Relaxed surfaces of Zr8C4O3 (R-3m)

Miller indices refer to the conventional cell with roughly a = 6.6 Å, c = 16.1 Å. A slab's termination, or an adsorbate's site, needn't be the most stable one. Unless it was free, the lattice is the bulk crystal's, which may come from another functional.

A (0001) slab with O3 beyond the crystal's formula (8 C, 9 O and 16 Zr atoms), relaxed in r2SCAN:
33
Lattice="6.5936 0 0 -3.2968 5.7102 0 0 0 25.7448" pbc="T T F"
O 3.297 0.004 7.829
O 1.652 2.853 7.829
O 4.941 2.853 7.829
Zr 0 3.807 8.746
Zr 1.714 0.989 8.847
Zr 4.88 0.989 8.847
Zr 3.297 3.731 8.847
C 0 1.903 10.191
C 3.297 1.903 10.197
C -1.649 4.759 10.191
C 1.649 4.759 10.191
Zr 0 0 11.416
Zr 3.297 0.009 11.486
Zr 1.656 2.85 11.486
Zr 4.937 2.85 11.486
O 1.648 0.952 12.872
O 4.945 0.952 12.872
O 3.297 3.807 12.872
Zr 0 1.894 14.259
Zr 3.297 1.903 14.329
Zr -1.656 4.763 14.259
Zr 1.656 4.763 14.259
C 0 0 15.547
C 3.297 0.001 15.554
C -1.649 2.855 15.554
C 1.649 2.855 15.554
Zr 1.583 0.914 16.898
Zr 5.011 0.914 16.898
Zr 3.297 3.882 16.898
Zr 0 3.807 16.999
O 0 1.899 17.916
O -1.652 4.761 17.916
O 1.652 4.761 17.916

A (0001) slab with C2Zr8O9 beyond the crystal's formula (14 C, 18 O and 32 Zr atoms), relaxed in r2SCAN:
64
Lattice="6.5936 0 0 0 11.4204 0 0 0 25.7448" pbc="T T F"
O 3.308 0.034 7.82
O 1.678 2.882 7.779
O 1.632 8.562 7.826
O 4.95 8.572 7.803
O 4.927 2.961 7.897
O 6.491 5.686 7.901
Zr 0.098 3.754 8.734
Zr 4.877 1.002 8.848
Zr 3.239 3.707 8.824
Zr 5.006 6.811 8.775
Zr 3.28 9.548 8.779
Zr 1.706 0.959 8.883
Zr 1.61 6.697 8.868
Zr 0.02 9.473 8.851
C 3.294 1.898 10.198
C 6.584 1.927 10.185
C 1.624 4.767 10.173
C 0.004 7.637 10.187
C 3.293 7.626 10.173
C 1.652 10.473 10.185
C 4.942 10.483 10.187
Zr 6.581 0.019 11.43
Zr 3.293 0.026 11.478
Zr 1.666 2.879 11.473
Zr 3.288 5.715 11.457
Zr 0.057 5.753 11.546
Zr 4.951 8.541 11.487
Zr 1.638 8.581 11.468
Zr 4.938 2.802 11.55
O 0.021 9.53 12.843
O 1.648 0.952 12.872
O 4.945 0.952 12.872
O 3.276 3.794 12.901
O 1.648 6.662 12.872
O 4.945 6.662 12.872
Zr 3.24 7.571 14.199
Zr 4.953 10.522 14.195
Zr 0.004 1.878 14.267
Zr 3.309 1.885 14.315
Zr 1.659 4.743 14.277
Zr 4.939 4.783 14.258
Zr 0.009 7.608 14.288
Zr 1.631 10.444 14.271
C 0.003 0.005 15.547
C 4.948 2.841 15.558
C 1.645 2.851 15.56
C 0.004 5.697 15.571
C 3.292 5.686 15.558
C 1.673 8.556 15.571
C 3.306 11.397 15.56
Zr 1.591 0.944 16.861
Zr 5.014 0.902 16.896
Zr 3.277 3.851 16.894
Zr 1.686 6.627 16.877
Zr 0.058 9.617 16.921
Zr 0.017 3.775 16.966
Zr 4.884 6.512 16.97
Zr 3.198 9.569 17.011
O 3.399 7.637 17.844
O 4.963 10.363 17.848
O 6.583 1.87 17.925
O 1.665 4.762 17.918
O 4.94 4.752 17.941
O 1.619 10.442 17.965

A (0001) slab with O4 beyond the crystal's formula (16 C, 16 O and 32 Zr atoms), relaxed in r2SCAN:
64
Lattice="6.5936 0 0 0 11.4204 0 0 0 25.7448" pbc="T T F"
O 3.285 0.003 7.818
O 4.91 2.885 7.806
O 6.564 5.715 7.814
O 1.651 8.563 7.828
O 4.956 8.557 7.814
Zr 3.326 9.5 8.74
Zr 4.908 1.002 8.804
Zr 6.541 3.841 8.81
Zr 1.596 6.664 8.814
Zr 5.02 6.705 8.84
Zr 0.012 9.427 8.839
Zr 1.72 0.882 8.904
Zr 3.379 3.779 8.911
C 0.001 1.892 10.173
C 3.312 1.894 10.197
C 4.946 4.736 10.198
C 1.65 4.76 10.18
C 0.004 7.61 10.192
C 3.297 7.621 10.187
C 1.657 10.483 10.195
C 4.946 10.467 10.181
Zr 6.586 0.018 11.418
Zr 1.656 2.85 11.447
Zr 3.289 5.701 11.422
Zr 3.314 0.012 11.485
Zr 4.954 2.824 11.491
Zr 0.005 5.716 11.482
Zr 1.637 8.567 11.473
Zr 4.958 8.558 11.474
O 1.654 0.941 12.864
O 4.942 0.935 12.887
O 3.297 3.807 12.872
O 1.652 6.678 12.857
O 4.94 6.673 12.88
O 0 9.517 12.872
Zr 3.305 1.912 14.323
Zr 6.589 1.898 14.263
Zr 1.639 4.79 14.254
Zr 4.937 4.764 14.298
Zr 0.007 7.596 14.327
Zr 3.28 7.602 14.259
Zr 1.635 10.476 14.271
Zr 4.957 10.467 14.271
C 1.648 2.877 15.547
C 3.281 5.719 15.547
C 6.59 0.004 15.553
C 4.943 2.853 15.565
C 6.592 5.722 15.572
C 1.648 8.567 15.564
C 4.937 8.551 15.55
C 3.296 11.413 15.557
Zr 3.215 3.834 16.834
Zr 4.873 6.732 16.841
Zr 1.574 0.908 16.905
Zr 4.998 0.95 16.931
Zr 0.052 3.773 16.934
Zr 1.686 6.611 16.941
Zr 6.581 9.607 16.905
Zr 3.267 9.534 17.005
O 0.03 1.898 17.931
O 1.684 4.728 17.939
O 3.309 7.61 17.927
O 1.637 10.477 17.93
O 4.943 10.471 17.917

A (0001) slab with O2 beyond the crystal's formula (16 C, 14 O and 32 Zr atoms), relaxed in r2SCAN:
62
Lattice="6.5936 0 0 0 11.4204 0 0 0 25.7448" pbc="T T F"
O 4.982 2.821 7.786
O 6.565 5.703 7.806
O 4.908 8.531 7.786
O 3.326 11.413 7.806
Zr 3.37 1.877 8.804
Zr 4.992 4.69 8.788
Zr 6.52 7.587 8.804
Zr 4.898 10.4 8.788
Zr 6.513 1.934 8.903
Zr 1.586 4.858 8.875
Zr 3.377 7.644 8.903
Zr 1.711 10.568 8.875
C 1.657 0.94 10.181
C 4.949 0.972 10.191
C 3.291 3.81 10.166
C 6.58 3.815 10.19
C 1.64 6.651 10.181
C 4.941 6.682 10.191
C 0.006 9.52 10.166
C 3.31 9.525 10.19
Zr 1.634 2.856 11.433
Zr 3.294 5.703 11.418
Zr 1.663 8.566 11.433
Zr 0.003 11.413 11.418
Zr 4.936 2.893 11.481
Zr 6.577 5.7 11.481
Zr 4.954 8.603 11.481
Zr 3.313 11.41 11.481
O 0 1.903 12.872
O 1.645 4.745 12.853
O 4.942 4.772 12.892
O 3.297 7.614 12.872
O 1.651 10.455 12.853
O 4.948 10.482 12.892
Zr 1.658 0.914 14.264
Zr 4.96 0.951 14.312
Zr 3.28 3.817 14.264
Zr 6.59 3.814 14.326
Zr 1.639 6.624 14.264
Zr 4.931 6.661 14.312
Zr 0.016 9.528 14.264
Zr 3.3 9.524 14.326
C 1.644 2.835 15.553
C 4.936 2.866 15.564
C 3.284 5.702 15.555
C 6.588 5.707 15.579
C 1.653 8.545 15.553
C 4.954 8.577 15.564
C 0.013 11.412 15.555
C 3.303 11.417 15.579
Zr 0.08 1.873 16.842
Zr 3.216 7.583 16.842
Zr 3.223 1.93 16.941
Zr 4.883 4.659 16.87
Zr 0.073 7.64 16.941
Zr 5.008 10.369 16.87
Zr 1.695 4.827 16.957
Zr 1.602 10.537 16.957
O 3.268 3.814 17.939
O 0.029 9.524 17.939
O 1.611 0.986 17.959
O 1.686 6.696 17.959

A (0001) slab (16 C, 12 O and 32 Zr atoms), relaxed in r2SCAN:
60
Lattice="6.5936 0 0 0 11.4204 0 0 0 25.7448" pbc="T T F"
O 3.297 0.003 7.787
O 1.647 2.837 7.785
O 4.947 2.837 7.785
Zr 1.72 0.98 8.809
Zr 4.873 0.98 8.809
Zr 0 3.678 8.778
Zr 3.297 3.734 8.772
Zr 1.658 6.666 8.924
Zr 4.935 6.666 8.924
Zr 3.297 9.633 8.876
Zr 0 9.512 8.961
C 0 1.922 10.17
C 3.297 1.913 10.173
C 1.655 4.78 10.167
C 4.938 4.78 10.167
C 0 7.598 10.196
C 3.297 7.58 10.17
C 1.636 10.462 10.188
C 4.957 10.462 10.188
Zr 0 0.018 11.416
Zr 0 5.714 11.447
Zr 3.297 5.697 11.432
Zr 3.297 0.019 11.477
Zr 1.666 2.867 11.456
Zr 4.927 2.867 11.456
Zr 1.65 8.546 11.463
Zr 4.943 8.546 11.463
O 1.626 0.976 12.87
O 4.967 0.976 12.87
O 3.297 3.807 12.872
O 1.626 6.637 12.875
O 4.967 6.637 12.875
O 0 9.517 12.872
Zr 0 1.9 14.298
Zr 3.297 1.916 14.313
Zr 1.666 4.747 14.288
Zr 4.927 4.747 14.288
Zr 0 7.595 14.329
Zr 3.297 7.594 14.268
Zr 1.65 10.488 14.282
Zr 4.943 10.488 14.282
C 0 0.015 15.548
C 3.297 0.033 15.575
C 1.655 2.833 15.578
C 4.938 2.833 15.578
C 0 5.692 15.575
C 3.297 5.7 15.572
C 1.636 8.572 15.557
C 4.957 8.572 15.557
Zr 1.658 0.947 16.821
Zr 4.935 0.947 16.821
Zr 0 9.522 16.784
Zr 1.72 6.634 16.935
Zr 4.873 6.634 16.935
Zr 3.297 9.401 16.868
Zr 0 3.936 16.967
Zr 3.297 3.879 16.973
O 1.647 4.777 17.959
O 4.947 4.777 17.959
O 3.297 7.61 17.957

A (0001) slab with C4Zr8O beyond the crystal's formula (16 C, 10 O and 32 Zr atoms), relaxed in r2SCAN:
58
Lattice="6.5936 0 0 0 11.4204 0 0 0 25.7448" pbc="T T F"
O 1.641 2.812 7.802
O 4.953 2.812 7.802
Zr 0 3.738 8.792
Zr 3.297 3.732 8.773
Zr 1.641 1.022 8.89
Zr 4.953 1.022 8.89
Zr 1.655 6.653 8.901
Zr 4.938 6.653 8.901
Zr 0 9.57 8.94
Zr 3.297 9.555 8.967
C 0 1.929 10.204
C 3.297 1.93 10.192
C 1.653 4.775 10.168
C 4.94 4.775 10.168
C 0 7.608 10.163
C 3.297 7.602 10.159
C 1.644 10.458 10.2
C 4.95 10.458 10.2
Zr 0 5.734 11.438
Zr 3.297 5.714 11.414
Zr 0 11.414 11.445
Zr 3.297 0.025 11.459
Zr 1.668 2.886 11.467
Zr 4.926 2.886 11.467
Zr 1.631 8.542 11.455
Zr 4.962 8.542 11.455
O 1.645 0.978 12.884
O 4.948 0.978 12.884
O 3.297 3.807 12.872
O 1.645 6.635 12.861
O 4.948 6.635 12.861
O 0 9.517 12.872
Zr 0 1.879 14.307
Zr 3.297 1.9 14.331
Zr 1.668 4.728 14.277
Zr 4.926 4.728 14.277
Zr 0 7.62 14.3
Zr 3.297 7.588 14.285
Zr 1.631 10.492 14.29
Zr 4.962 10.492 14.29
C 0 5.684 15.541
C 1.644 8.576 15.545
C 4.95 8.576 15.545
C 0 0.006 15.582
C 3.297 0.012 15.585
C 1.653 2.838 15.577
C 4.94 2.838 15.577
C 3.297 5.684 15.553
Zr 1.655 0.961 16.843
Zr 4.938 0.961 16.843
Zr 0 9.464 16.805
Zr 3.297 9.479 16.778
Zr 1.641 6.591 16.855
Zr 4.953 6.591 16.855
Zr 0 3.875 16.953
Zr 3.297 3.881 16.972
O 1.641 4.802 17.943
O 4.953 4.802 17.943
